Relaxed point defects in SrSc2O4 (Cmcm)

Each is one defect in a periodic cell, named by the atoms that it adds and removes. Nearby atoms may have rearranged, and its site needn't be the most stable one. Unless it was free, the lattice is the bulk crystal's, which may come from another functional.

One O vacancy (O39Sc20Sr10, charge +2), loosely relaxed in r2SCAN:
69
Lattice="-7.9484 -5.2233 0 7.9484 -5.2233 0 0 0 10.5999" pbc="T T T"
O -4.773 -5.208 0.013
O -1.556 -5.232 0.016
O 1.555 -5.234 0.02
O 4.773 -5.208 0.013
Sc 0.002 -6.716 0.471
Sc -1.582 -1.396 0.73
Sc 1.586 -1.396 0.73
Sc -3.17 -6.625 0.755
Sc 3.175 -6.623 0.754
O -1.534 -7.93 1.11
O 1.537 -7.93 1.11
O 0 -2.761 1.113
O -3.185 -2.741 1.122
O 3.187 -2.741 1.122
Sr 0.002 -9.3 2.647
O -6.347 -5.925 2.648
O -3.08 -5.856 2.646
O 3.083 -5.856 2.647
O 6.35 -5.925 2.648
Sr 4.785 -4.074 2.648
Sr -4.784 -4.073 2.65
Sr -1.619 -3.936 2.655
Sr 1.622 -3.935 2.652
O -1.534 -7.931 4.187
O 1.535 -7.93 4.189
O 0.001 -2.759 4.184
O -3.187 -2.741 4.175
O 3.19 -2.74 4.174
Sc -3.168 -6.624 4.537
Sc 3.173 -6.623 4.538
Sc -1.584 -1.396 4.567
Sc 1.587 -1.396 4.566
Sc 0 -6.71 4.817
O 0.001 -10.443 5.299
O -4.771 -5.21 5.285
O -1.554 -5.234 5.284
O 1.558 -5.236 5.284
O 4.774 -5.209 5.284
Sc -3.181 -3.798 6.049
Sc 3.181 -3.8 6.048
Sc -1.627 -9.078 6.064
Sc 1.628 -9.079 6.063
Sc 0.001 -3.8 6.055
O -3.169 -7.698 6.389
O 3.171 -7.697 6.39
O -1.594 -2.474 6.403
O 1.597 -2.474 6.403
O 0.001 -7.711 6.476
Sr -4.762 -6.408 7.949
O -6.349 -4.567 7.948
O 0.001 -4.569 7.946
O 6.35 -4.566 7.949
O -3.189 -4.536 7.947
O 3.191 -4.538 7.947
Sr 0.001 -1.176 7.946
Sr -1.622 -6.379 7.956
Sr 1.623 -6.379 7.955
Sr 4.766 -6.41 7.95
O 0.002 -7.715 9.414
O -3.172 -7.701 9.506
O 3.174 -7.7 9.507
O -1.592 -2.476 9.494
O 1.596 -2.475 9.494
Sc -1.624 -9.075 9.833
Sc 1.628 -9.074 9.832
Sc -3.176 -3.802 9.847
Sc 0.002 -3.804 9.839
Sc 3.18 -3.801 9.846
O 0 -10.445 10.595

One O vacancy (O39Sc20Sr10, charge +1, atomic moments summing to 0.4 μB), relaxed in r2SCAN:
69
Lattice="-7.9484 -5.2233 0 7.9484 -5.2233 0 0 0 10.5999" pbc="T T T"
O -4.772 -5.215 0.004
O -1.572 -5.23 0.003
O 1.574 -5.23 0.003
O 4.774 -5.215 0.005
Sc 0.002 -6.676 0.592
Sc -1.585 -1.404 0.744
Sc 1.589 -1.404 0.743
Sc -3.175 -6.628 0.751
Sc 3.179 -6.627 0.75
O -1.559 -7.946 1.11
O 1.561 -7.946 1.11
O 0.001 -2.752 1.113
O -3.182 -2.745 1.116
O 3.184 -2.745 1.116
Sr 0.002 -9.287 2.648
O -6.352 -5.901 2.648
O -3.131 -5.873 2.648
O 3.134 -5.874 2.648
O 6.355 -5.901 2.648
Sr -4.773 -4.058 2.648
Sr 4.776 -4.058 2.648
Sr -1.602 -4.002 2.648
Sr 1.605 -4.002 2.648
O -1.559 -7.946 4.187
O 1.561 -7.947 4.187
O 0.001 -2.753 4.183
O -3.182 -2.746 4.181
O 3.184 -2.746 4.18
Sc -3.176 -6.629 4.545
Sc 3.179 -6.628 4.546
Sc -1.586 -1.405 4.553
Sc 1.589 -1.405 4.553
Sc 0.002 -6.676 4.706
O 0.001 -10.444 5.299
O -4.772 -5.215 5.292
O -1.571 -5.231 5.295
O 1.574 -5.231 5.294
O 4.774 -5.215 5.291
Sc -3.176 -3.807 6.045
Sc 3.178 -3.807 6.046
Sc -1.609 -9.058 6.051
Sc 1.611 -9.058 6.051
Sc 0.001 -3.804 6.051
O -3.174 -7.698 6.399
O 0.001 -7.698 6.439
O 3.177 -7.698 6.399
O -1.591 -2.473 6.405
O 1.594 -2.473 6.405
Sr -4.766 -6.4 7.948
Sr -1.604 -6.38 7.948
Sr 1.606 -6.38 7.948
Sr 4.769 -6.401 7.948
O -6.357 -4.553 7.948
O 0.001 -4.554 7.948
O 6.358 -4.553 7.948
O -3.186 -4.542 7.948
O 3.188 -4.543 7.948
Sr 0.001 -1.174 7.948
O -3.174 -7.699 9.498
O 0.001 -7.698 9.458
O 3.177 -7.699 9.498
O -1.591 -2.473 9.491
O 1.594 -2.473 9.491
Sc -1.608 -9.058 9.845
Sc 1.611 -9.057 9.845
Sc 0.001 -3.804 9.845
Sc -3.175 -3.807 9.851
Sc 3.178 -3.807 9.85
O 0.001 -10.444 10.597

One Sr vacancy (O40Sc20Sr9, charge -2), loosely relaxed in r2SCAN:
69
Lattice="-7.9484 -5.2233 0 7.9484 -5.2233 0 0 0 10.5999" pbc="T T T"
Sc -1.557 -1.397 0.744
Sc 1.561 -1.398 0.746
Sc 0.002 -6.726 0.841
Sc -3.202 -6.614 0.755
Sc 3.207 -6.614 0.755
O -1.637 -7.919 1.071
O 1.64 -7.918 1.071
O -3.194 -2.75 1.088
O 0 -2.77 1.081
O 3.195 -2.749 1.088
O -6.343 -6.055 2.647
O 6.345 -6.057 2.646
O -3.221 -5.835 2.645
O 0.002 -5.808 2.645
O 3.224 -5.835 2.645
Sr -5.017 -4.08 2.646
Sr 5.021 -4.08 2.643
Sr -1.64 -4.002 2.646
Sr 1.643 -4.001 2.645
O -1.639 -7.92 4.22
O 1.64 -7.918 4.221
O -3.194 -2.751 4.203
O 0.001 -2.772 4.213
O 3.195 -2.751 4.203
Sc -0.001 -6.726 4.447
Sc -3.204 -6.614 4.534
Sc 3.206 -6.614 4.536
Sc -1.558 -1.398 4.549
Sc 1.561 -1.399 4.548
O -4.812 -5.213 5.304
O -1.611 -5.213 5.305
O 1.615 -5.212 5.305
O 4.815 -5.212 5.302
O 0.001 -0.045 5.422
Sc -1.582 -9.031 6.033
Sc 1.583 -9.032 6.032
Sc 0.001 -3.859 6.031
Sc -3.178 -3.806 6.039
Sc 3.178 -3.807 6.039
O -3.196 -7.681 6.422
O 0.002 -7.693 6.391
O 3.198 -7.681 6.422
O -1.588 -2.497 6.418
O 1.591 -2.496 6.419
Sr -4.781 -6.389 7.944
Sr -1.594 -6.41 7.946
Sr 1.597 -6.409 7.946
Sr 4.784 -6.389 7.944
O -3.186 -4.57 7.945
O 0.001 -4.583 7.946
O 3.188 -4.569 7.945
O -6.346 -4.525 7.946
O 6.347 -4.525 7.946
Sr 0 -1.158 7.945
O -3.197 -7.681 9.468
O 0.002 -7.694 9.499
O 3.199 -7.682 9.468
O -1.588 -2.495 9.474
O 1.591 -2.494 9.474
Sc -1.583 -9.028 9.859
Sc 1.583 -9.029 9.86
Sc 0.001 -3.857 9.862
Sc -3.177 -3.806 9.852
Sc 3.177 -3.806 9.852
O 0 -0.044 10.471
O -4.812 -5.213 10.587
O -1.612 -5.211 10.587
O 1.614 -5.211 10.587
O 4.814 -5.213 10.587

One Sr vacancy (O40Sc20Sr9, charge -1, atomic moments summing to 0.8 μB), loosely relaxed in r2SCAN:
69
Lattice="-7.9484 -5.2233 0 7.9484 -5.2233 0 0 0 10.5999" pbc="T T T"
Sc -3.201 -6.607 0.745
Sc 3.204 -6.607 0.745
Sc -1.556 -1.422 0.658
Sc 1.558 -1.422 0.655
Sc 0.001 -6.728 0.848
O -1.643 -7.914 1.073
O 1.644 -7.914 1.073
O 0.002 -2.768 1.062
O -3.175 -2.73 1.091
O 3.177 -2.73 1.09
O -6.404 -6.086 2.646
O 6.412 -6.084 2.645
O -3.27 -5.827 2.646
O 0.001 -5.801 2.646
O 3.27 -5.829 2.646
Sr -5.02 -4.051 2.646
Sr 5.024 -4.054 2.646
Sr -1.64 -4.002 2.644
Sr 1.643 -4.004 2.645
O -1.644 -7.915 4.218
O 1.645 -7.916 4.218
O 0.001 -2.77 4.231
O -3.175 -2.732 4.201
O 3.175 -2.731 4.201
Sc 0.001 -6.731 4.442
Sc -3.202 -6.607 4.545
Sc 3.206 -6.607 4.545
Sc -1.555 -1.421 4.632
Sc 1.558 -1.422 4.635
O -4.821 -5.214 5.305
O -1.621 -5.21 5.303
O 1.622 -5.21 5.303
O 4.823 -5.213 5.303
O 0.001 -0.056 5.429
Sc -1.585 -9.019 6.038
Sc 1.587 -9.018 6.038
Sc 0 -3.886 6.037
Sc -3.182 -3.811 6.044
Sc 3.183 -3.812 6.044
O -3.201 -7.679 6.419
O 0.001 -7.689 6.387
O 3.203 -7.679 6.419
O -1.585 -2.501 6.433
O 1.588 -2.501 6.435
Sr -4.777 -6.385 7.946
Sr -1.598 -6.411 7.944
Sr 1.6 -6.412 7.945
Sr 4.779 -6.386 7.946
O -3.186 -4.565 7.946
O 0.001 -4.594 7.947
O 3.188 -4.566 7.945
O -6.346 -4.519 7.945
O 6.347 -4.519 7.945
Sr 0.001 -1.151 7.948
O -3.2 -7.679 9.472
O 0.001 -7.691 9.505
O 3.203 -7.679 9.472
O -1.586 -2.502 9.458
O 1.589 -2.503 9.456
Sc -3.183 -3.81 9.846
Sc 3.185 -3.811 9.846
Sc -1.585 -9.021 9.853
Sc 1.587 -9.02 9.854
Sc 0.001 -3.884 9.856
O 0.002 -0.054 10.464
O -4.821 -5.213 10.588
O -1.622 -5.21 10.587
O 1.624 -5.21 10.587
O 4.823 -5.213 10.589

One Sc vacancy (O40Sc19Sr10, charge -3), loosely relaxed in r2SCAN:
69
Lattice="-7.9484 -5.2233 0 7.9484 -5.2233 0 0 0 10.5999" pbc="T T T"
Sc -3.022 -6.652 0.728
Sc 3.027 -6.651 0.728
Sc -1.634 -1.391 0.727
Sc 1.638 -1.391 0.727
O -1.789 -8.168 1.105
O 1.791 -8.166 1.105
O 0.001 -2.763 1.109
O -3.191 -2.724 1.104
O 3.194 -2.723 1.104
Sr 0.002 -9.009 2.451
O -6.388 -5.852 2.647
O 6.391 -5.853 2.647
Sr -1.573 -4.092 2.595
Sr 1.577 -4.093 2.594
O -3.159 -5.915 2.667
O 3.162 -5.916 2.668
Sr -4.739 -4.08 2.666
Sr 4.74 -4.08 2.667
O 0.001 -5.792 2.869
O -1.601 -7.976 4.209
O 1.603 -7.976 4.209
O -3.165 -2.742 4.189
O 0.001 -2.743 4.186
O 3.166 -2.741 4.188
Sc -1.575 -1.388 4.514
Sc 1.577 -1.389 4.514
Sc -3.17 -6.644 4.555
Sc 0.001 -6.608 4.575
Sc 3.172 -6.643 4.556
O -4.763 -5.223 5.281
O 4.765 -5.223 5.282
O 0.001 -0.019 5.33
O -1.612 -5.223 5.378
O 1.614 -5.224 5.379
Sc -1.577 -9.05 6.07
Sc 1.579 -9.052 6.071
Sc -3.175 -3.817 6.052
Sc 0.001 -3.8 6.062
Sc 3.176 -3.816 6.052
O -3.176 -7.699 6.417
O 0.002 -7.729 6.447
O 3.178 -7.699 6.417
O -1.586 -2.471 6.405
O 1.588 -2.471 6.405
O -6.341 -4.613 7.918
O 6.342 -4.614 7.917
O -3.2 -4.537 7.93
O 3.202 -4.537 7.929
Sr -4.758 -6.404 7.979
Sr -1.575 -6.369 7.993
Sr 1.577 -6.369 7.994
Sr 4.76 -6.404 7.979
O 0.001 -4.523 7.971
Sr 0 -1.212 7.996
O 0.001 -7.804 9.361
O -3.139 -7.659 9.449
O 3.142 -7.659 9.45
O -1.589 -2.471 9.498
O 1.593 -2.47 9.498
Sc -1.544 -8.999 9.849
Sc 1.546 -8.999 9.851
Sc -3.211 -3.81 9.87
Sc 3.212 -3.81 9.87
Sc 0.001 -3.934 9.958
O -4.774 -5.262 10.549
O 4.775 -5.262 10.548
O -1.752 -5.107 10.539
O 1.754 -5.106 10.541
O 0.001 -0.01 10.571

One Sc vacancy (O40Sc19Sr10, charge -2, atomic moments summing to 0.8 μB), loosely relaxed in r2SCAN:
69
Lattice="-7.9484 -5.2233 0 7.9484 -5.2233 0 0 0 10.5999" pbc="T T T"
Sc -3.022 -6.647 0.715
Sc 3.026 -6.647 0.715
Sc -1.62 -1.416 0.752
Sc 1.624 -1.416 0.751
O -1.738 -8.145 1.074
O 1.74 -8.144 1.074
O 0.001 -2.775 1.118
O -3.194 -2.73 1.105
O 3.197 -2.729 1.105
Sr 0.001 -9.021 2.474
O -6.389 -5.849 2.648
O 6.392 -5.849 2.649
Sr -1.569 -4.114 2.612
Sr 1.572 -4.114 2.611
O -3.17 -5.92 2.654
O 3.174 -5.92 2.654
Sr -4.745 -4.071 2.653
Sr 4.747 -4.071 2.655
O 0.001 -5.819 2.873
O -1.595 -7.976 4.221
O 1.598 -7.975 4.221
O -3.167 -2.738 4.18
O 0.001 -2.741 4.182
O 3.168 -2.738 4.18
Sc -1.572 -1.389 4.518
Sc 1.574 -1.389 4.518
Sc -3.172 -6.639 4.552
Sc 0.002 -6.599 4.592
Sc 3.175 -6.638 4.551
O -4.774 -5.213 5.29
O 4.777 -5.213 5.29
O 0.001 -0.004 5.327
O -1.617 -5.218 5.381
O 1.618 -5.218 5.382
Sc -3.173 -3.804 6.04
Sc 3.175 -3.803 6.04
Sc -1.586 -9.042 6.067
Sc 1.587 -9.043 6.067
Sc 0.001 -3.793 6.056
O -3.178 -7.689 6.415
O 3.18 -7.689 6.414
O -1.586 -2.466 6.409
O 1.588 -2.466 6.409
O 0.001 -7.706 6.508
O -6.362 -4.577 7.949
O 6.363 -4.578 7.949
O -3.215 -4.524 7.925
O 3.216 -4.524 7.924
Sr -4.772 -6.401 7.963
Sr 4.773 -6.402 7.964
Sr -1.613 -6.338 7.969
Sr 1.615 -6.339 7.969
O 0.001 -4.528 7.967
Sr 0.001 -1.209 7.993
O 0.001 -7.81 9.335
O -3.146 -7.678 9.446
O 3.148 -7.679 9.447
O -1.58 -2.471 9.498
O 1.583 -2.471 9.498
Sc -1.65 -9.095 9.894
Sc 1.651 -9.094 9.895
Sc -3.177 -3.797 9.861
Sc 3.179 -3.797 9.861
Sc 0.001 -3.937 9.95
O -4.78 -5.257 10.548
O 4.781 -5.258 10.548
O -1.742 -5.128 10.516
O 1.745 -5.127 10.519
O 0.001 -0.018 10.568

One interstitial O atom (O41Sc20Sr10, charge -2), loosely relaxed in r2SCAN:
71
Lattice="-7.9484 -5.2233 0 7.9484 -5.2233 0 0 0 10.5999" pbc="T T T"
Sc -0.04 -6.646 0.694
Sc -1.556 -1.423 0.695
Sc 3.177 -6.651 0.796
Sc -3.171 -6.569 0.771
Sc 1.577 -1.347 0.773
O 3.169 -4.741 0.95
O -1.645 -8 1.108
O 1.54 -7.986 1.112
O -3.134 -2.764 1.113
O 0.051 -2.777 1.108
O 3.179 -2.409 1.164
Sr -0.035 -9.239 2.638
O -0.002 -5.903 2.647
O 6.357 -5.899 2.647
Sr 1.64 -4.127 2.637
Sr 4.71 -4.125 2.629
Sr -1.558 -4.017 2.637
O -6.375 -5.792 2.688
O -3.166 -5.794 2.687
Sr -4.769 -3.937 2.693
O 3.18 -6.249 2.833
O -1.605 -7.953 4.178
O 0.009 -2.73 4.178
O 3.177 -2.748 4.184
O 1.542 -8.008 4.262
O -3.136 -2.786 4.263
Sc -3.188 -6.616 4.523
Sc -0.003 -6.636 4.55
Sc -1.592 -1.413 4.547
Sc 1.593 -1.391 4.524
Sc 3.178 -6.651 4.686
O -4.771 -5.23 5.32
O -1.58 -5.226 5.304
O 1.593 -5.217 5.317
O 4.762 -5.217 5.318
O 7.934 -5.225 5.303
Sc -1.593 -9.035 6.029
Sc -0.002 -3.813 6.028
Sc 1.573 -9.051 6.088
Sc -3.165 -3.827 6.089
Sc 3.178 -3.794 6.081
O -3.184 -7.684 6.403
O -0.013 -7.689 6.42
O -1.58 -2.465 6.419
O 1.591 -2.462 6.403
O 3.178 -7.751 6.488
O -0.042 -4.532 7.88
O 6.396 -4.536 7.88
Sr -4.771 -6.4 7.975
Sr -1.588 -6.412 7.955
Sr 1.566 -6.361 8
Sr 4.786 -6.363 8.002
O -6.368 -4.589 7.961
O -3.176 -4.59 7.962
O 3.177 -4.538 7.96
Sr -0.004 -1.19 7.955
O -3.169 -7.673 9.498
O -0.009 -7.739 9.46
O 3.177 -7.672 9.497
O -1.584 -2.515 9.461
O 1.576 -2.452 9.499
Sc -1.581 -9.062 9.82
Sc -0.012 -3.844 9.823
Sc 1.596 -9.029 9.86
Sc -3.192 -3.806 9.861
Sc 3.179 -3.74 9.915
O 1.19 -5.384 10.306
O 5.162 -5.377 10.314
O -7.885 -5.207 10.598
O -1.658 -5.206 10.598
O -4.772 -5.141 10.561

One interstitial O atom (O41Sc20Sr10, charge -1, atomic moments summing to 0.9 μB), loosely relaxed in r2SCAN:
71
Lattice="-7.9484 -5.2233 0 7.9484 -5.2233 0 0 0 10.5999" pbc="T T T"
O -7.899 -5.235 0.02
O -1.677 -5.189 0.013
Sc -0.034 -6.672 0.745
O 2.408 -4.865 0.682
Sc -1.555 -1.403 0.747
Sc 3.233 -6.674 0.813
Sc -3.158 -6.572 0.765
Sc 1.614 -1.405 0.775
O -1.607 -7.985 1.124
O 1.594 -7.969 1.129
O -3.118 -2.772 1.138
O 0.042 -2.768 1.104
O 3.246 -2.579 1.151
Sr 4.747 -4.073 2.599
Sr -1.548 -4.035 2.638
Sr 0.009 -9.269 2.659
O -6.341 -5.856 2.679
O 0.028 -5.895 2.655
O 6.382 -5.879 2.662
O -3.147 -5.843 2.687
Sr -4.746 -4.021 2.686
O 3.284 -6.012 2.78
Sr 1.637 -4.067 2.755
O -1.586 -7.977 4.188
O 1.595 -7.98 4.226
O -3.143 -2.77 4.228
O 0.013 -2.713 4.187
O 3.208 -2.739 4.21
Sc -3.156 -6.63 4.548
Sc 0.008 -6.639 4.551
Sc 3.207 -6.639 4.624
Sc -1.587 -1.398 4.554
Sc 1.609 -1.383 4.561
O -7.932 -5.216 5.314
O -4.758 -5.22 5.315
O -1.567 -5.222 5.291
O 1.605 -5.217 5.311
O 4.782 -5.22 5.346
Sc 0.006 -3.799 6.023
Sc -1.584 -9.039 6.066
Sc 1.597 -9.044 6.073
Sc -3.151 -3.817 6.074
Sc 3.204 -3.799 6.078
O -3.159 -7.685 6.427
O 0 -7.697 6.413
O -1.582 -2.453 6.409
O 1.614 -2.46 6.408
O 3.198 -7.728 6.453
Sr 1.572 -6.379 7.911
O 6.369 -4.572 7.938
O -0.056 -4.479 7.868
Sr 0.011 -1.179 7.948
Sr -4.752 -6.375 7.958
Sr -1.557 -6.385 7.981
Sr 4.77 -6.39 7.985
O -6.35 -4.568 7.957
O -3.165 -4.56 7.963
O 3.189 -4.546 7.966
O -0.023 -7.801 9.476
O -3.132 -7.66 9.493
O 3.184 -7.673 9.519
O 1.616 -2.463 9.495
O -1.609 -2.448 9.482
Sc -0.03 -3.784 9.808
Sc -1.58 -9.068 9.858
Sc 1.594 -9.033 9.862
Sc -3.184 -3.809 9.87
Sc 3.235 -3.739 9.858
O 0.997 -5.504 10.054
O -4.767 -5.185 10.597
O 4.953 -5.248 10.592

One interstitial Sr atom (O40Sc20Sr11, charge +2), loosely relaxed in r2SCAN:
71
Lattice="-7.9484 -5.2233 0 7.9484 -5.2233 0 0 0 10.5999" pbc="T T T"
O -7.89 -5.247 0.047
O -1.65 -5.248 0.045
O 1.275 -5.399 0.083
O 5.087 -5.397 0.089
Sc -0.1 -6.67 0.823
Sc -3.212 -6.636 0.814
Sc -1.489 -1.452 0.824
Sc 1.619 -1.417 0.811
Sc 3.174 -6.876 0.91
O -1.702 -8.026 1.128
O 0.112 -2.807 1.127
O 1.573 -8.061 1.23
O -3.168 -2.836 1.229
O 3.18 -2.6 1.376
O 3.178 -5.844 2.639
Sr -0.029 -9.285 2.711
O -0.056 -5.953 2.718
O 6.417 -5.953 2.718
O -6.399 -5.896 2.736
O -3.14 -5.897 2.741
Sr -4.768 -4.184 2.748
Sr -1.562 -4.064 2.704
Sr 1.522 -4.087 2.716
Sr 4.837 -4.09 2.718
O 1.568 -7.99 4.198
O -3.159 -2.771 4.2
O 3.178 -2.758 4.175
O -1.654 -7.985 4.291
O 0.06 -2.762 4.289
Sc 3.179 -6.738 4.506
Sc -3.19 -6.636 4.606
Sc -0.051 -6.639 4.588
Sc -1.543 -1.416 4.587
Sc 1.596 -1.413 4.601
O 1.569 -5.246 5.21
O 4.788 -5.247 5.212
O -4.772 -5.22 5.391
O -1.595 -5.232 5.367
O 0.004 -0.012 5.369
Sc 3.18 -4.039 5.689
Sc 1.524 -8.993 6.015
Sc -3.119 -3.773 6.018
Sc -1.608 -9.074 6.126
Sc 0.018 -3.848 6.124
O -0.063 -7.698 6.437
O 3.177 -7.721 6.383
O -1.53 -2.477 6.437
O -3.341 -7.77 6.542
O 1.751 -2.541 6.54
O 3.179 -4.815 7.763
Sr 1.552 -6.564 8.025
Sr 4.803 -6.566 8.026
Sr -1.603 -6.383 8.012
Sr -4.763 -5.689 7.992
O 0.072 -4.606 7.981
O 6.286 -4.608 7.984
O -6.511 -4.326 7.992
O -3.026 -4.327 7.994
Sr 0.007 -1.159 8.015
Sc 3.177 -2.987 8.065
O -3.268 -7.68 9.432
O 1.674 -2.456 9.428
O -0.063 -7.743 9.581
O 3.177 -7.697 9.611
O -1.53 -2.522 9.58
Sc -1.597 -9.108 9.892
Sc 0.003 -3.886 9.892
Sc 1.514 -9.026 9.99
Sc -3.109 -3.803 9.991
Sr 3.178 -4.216 10.408
O -4.77 -5.212 10.595

One interstitial Sc atom (O40Sc21Sr10, charge +3), loosely relaxed in r2SCAN:
71
Lattice="-7.9484 -5.2233 0 7.9484 -5.2233 0 0 0 10.5999" pbc="T T T"
O 1.604 -5.245 0.009
O 4.754 -5.243 0.011
Sc -3.004 -6.623 0.503
Sc 1.409 -1.4 0.503
Sc 0.048 -6.682 0.735
Sc 3.18 -6.628 0.702
Sc -1.635 -1.457 0.735
O -1.597 -7.992 1.078
O 1.591 -7.994 1.088
O -3.18 -2.772 1.088
O 0.004 -2.772 1.078
O 3.175 -2.78 1.102
Sr -0.007 -9.261 2.648
Sc -4.77 -6.857 2.649
O -0.051 -5.968 2.649
O 3.18 -5.985 2.649
O 6.409 -5.964 2.648
O -3.149 -5.875 2.648
Sr 1.514 -4.229 2.649
Sr 4.842 -4.225 2.648
Sr -1.576 -4.041 2.649
Sr -4.772 -3.826 2.649
O -6.39 -5.878 2.65
O -1.596 -7.993 4.22
O 1.591 -7.995 4.209
O -3.18 -2.773 4.209
O 0.004 -2.771 4.221
O 3.178 -2.781 4.194
Sc 0.048 -6.681 4.562
Sc 3.179 -6.629 4.595
Sc -1.638 -1.457 4.561
Sc -3.002 -6.622 4.795
Sc 1.409 -1.396 4.79
O -4.769 -5.284 5.307
O 1.605 -5.244 5.288
O 4.754 -5.244 5.287
O -1.564 -5.264 5.352
O -0.027 -0.038 5.354
Sc -1.568 -9.086 6.075
Sc 1.61 -9.037 6.083
Sc -0.024 -3.868 6.073
Sc 3.178 -3.874 6.086
Sc -3.202 -3.817 6.084
O -3.183 -7.735 6.443
O 0.006 -7.735 6.413
O 3.18 -7.712 6.424
O -1.597 -2.513 6.412
O 1.589 -2.513 6.441
Sr -4.771 -6.397 7.949
Sr -1.561 -6.424 7.949
Sr 1.582 -6.427 7.949
Sr 4.774 -6.422 7.95
O -6.366 -4.591 7.948
O -3.173 -4.594 7.949
O 0.013 -4.588 7.949
O 3.177 -4.593 7.948
O 6.344 -4.587 7.949
Sr -0.03 -1.198 7.951
O -3.183 -7.737 9.454
O 0.005 -7.735 9.484
O 3.18 -7.712 9.474
O -1.597 -2.515 9.484
O 1.59 -2.515 9.453
Sc -1.567 -9.086 9.823
Sc 1.61 -9.037 9.814
Sc -0.024 -3.867 9.824
Sc 3.179 -3.875 9.809
Sc -3.202 -3.816 9.814
O -1.565 -5.265 10.545
O -0.026 -0.037 10.544
O -4.771 -5.284 10.593

O in place of one Sr atom (O41Sc20Sr9, charge -2), loosely relaxed in r2SCAN:
70
Lattice="-7.9484 -5.2233 0 7.9484 -5.2233 0 0 0 10.5999" pbc="T T T"
O 4.839 -5.192 0.001
Sc -1.523 -1.358 0.691
Sc 1.59 -1.367 0.742
Sc -3.178 -6.586 0.757
Sc 3.224 -6.602 0.754
Sc 0.017 -6.691 0.852
O -1.619 -7.875 1.07
O 1.65 -7.898 1.071
O -3.22 -2.772 1.065
O 0.01 -2.729 1.086
O 3.233 -2.735 1.09
O 7.034 -5.417 2.401
O -3.186 -5.809 2.649
O 3.203 -5.814 2.647
Sr -4.989 -4.052 2.647
Sr 1.666 -3.957 2.647
Sr 5.024 -4.049 2.641
O 5.936 -6.392 2.691
O -6.207 -6.08 2.653
O 0.017 -5.759 2.65
Sr -1.638 -3.954 2.652
O -1.62 -7.888 4.224
O 1.659 -7.892 4.222
O -3.205 -2.759 4.235
O 0.015 -2.715 4.222
O 3.234 -2.735 4.217
Sc 0.02 -6.698 4.439
Sc -3.171 -6.585 4.534
Sc 3.234 -6.595 4.535
Sc 1.615 -1.37 4.557
Sc -1.504 -1.375 4.675
O -4.792 -5.191 5.319
O -1.585 -5.178 5.316
O 1.628 -5.177 5.316
O 4.856 -5.191 5.317
O 0.023 -0.032 5.456
Sc -1.568 -8.982 6.049
Sc 1.603 -8.998 6.037
Sc -3.177 -3.794 6.044
Sc 0.04 -3.849 6.033
Sc 3.203 -3.781 6.049
O -3.171 -7.65 6.433
O 0.023 -7.661 6.395
O 3.209 -7.649 6.433
O -1.57 -2.459 6.427
O 1.621 -2.473 6.424
O -6.316 -4.492 7.938
O -3.166 -4.543 7.945
O 0.019 -4.539 7.946
Sr -4.755 -6.364 7.956
Sr -1.572 -6.37 7.956
Sr 1.613 -6.371 7.953
Sr 4.798 -6.359 7.963
O 3.21 -4.543 7.952
O 6.367 -4.495 7.952
Sr 0.032 -1.124 7.964
O -3.171 -7.659 9.467
O 0.021 -7.665 9.502
O 3.209 -7.649 9.459
O -1.565 -2.453 9.477
O 1.617 -2.475 9.48
Sc -1.561 -8.995 9.867
Sc 1.603 -9.007 9.851
Sc -3.165 -3.781 9.852
Sc 0.023 -3.833 9.868
Sc 3.196 -3.779 9.861
O -7.889 -5.254 10.387
O -4.789 -5.194 10.58
O -1.589 -5.176 10.574
O 1.623 -5.18 10.584

O in place of one Sr atom (O41Sc20Sr9, charge -4), loosely relaxed in r2SCAN:
70
Lattice="-7.9484 -5.2233 0 7.9484 -5.2233 0 0 0 10.5999" pbc="T T T"
Sc -3.254 -6.56 0.717
Sc 3.262 -6.558 0.718
Sc -1.537 -1.412 0.726
Sc 1.545 -1.411 0.726
O -1.855 -7.933 0.946
O 1.864 -7.933 0.95
O 0.004 -2.807 1.071
O -3.164 -2.728 1.063
O 3.171 -2.727 1.062
Sc 0.004 -7.142 1.191
O -0.002 -8.429 2.647
O -6.348 -6.134 2.648
O 6.359 -6.139 2.649
O -3.257 -5.809 2.648
O 3.27 -5.809 2.648
O 0.006 -5.729 2.647
Sr 5.169 -4.078 2.646
Sr -1.666 -3.992 2.646
Sr 1.679 -3.992 2.644
Sr -5.15 -4.078 2.65
Sc 0.004 -7.141 4.102
O 0.006 -2.808 4.225
O -3.163 -2.73 4.232
O 3.17 -2.728 4.233
O -1.856 -7.933 4.348
O 1.863 -7.933 4.344
Sc -3.254 -6.561 4.577
Sc 3.262 -6.56 4.577
Sc -1.536 -1.412 4.571
Sc 1.546 -1.409 4.57
O -4.851 -5.223 5.343
O -1.717 -5.157 5.348
O 1.725 -5.155 5.348
O 4.861 -5.223 5.341
O 0.003 -0.052 5.422
Sc 0.004 -3.955 5.988
Sc -1.61 -9.022 6.069
Sc 1.617 -9.022 6.067
Sc -3.155 -3.781 6.063
Sc 3.164 -3.781 6.064
O 0.004 -7.728 6.331
O -1.559 -2.503 6.437
O 1.567 -2.502 6.436
O -3.233 -7.653 6.495
O 3.24 -7.654 6.493
Sr -4.798 -6.377 7.948
Sr -1.593 -6.406 7.946
Sr 1.6 -6.407 7.945
Sr 4.802 -6.378 7.945
O -3.191 -4.584 7.947
O 0.004 -4.603 7.948
O 3.198 -4.584 7.948
O -6.356 -4.541 7.946
O 6.363 -4.543 7.947
Sr 0.004 -1.21 7.946
O -3.233 -7.653 9.399
O 3.24 -7.654 9.402
O -1.559 -2.501 9.459
O 1.566 -2.502 9.458
O 0.005 -7.726 9.561
Sc -1.607 -9.021 9.825
Sc 1.616 -9.021 9.826
Sc -3.154 -3.781 9.832
Sc 3.163 -3.78 9.832
Sc 0.004 -3.953 9.908
O -1.717 -5.158 10.545
O 1.725 -5.157 10.544
O 0.003 -0.054 10.473
O -4.853 -5.222 10.553
O 4.862 -5.222 10.551
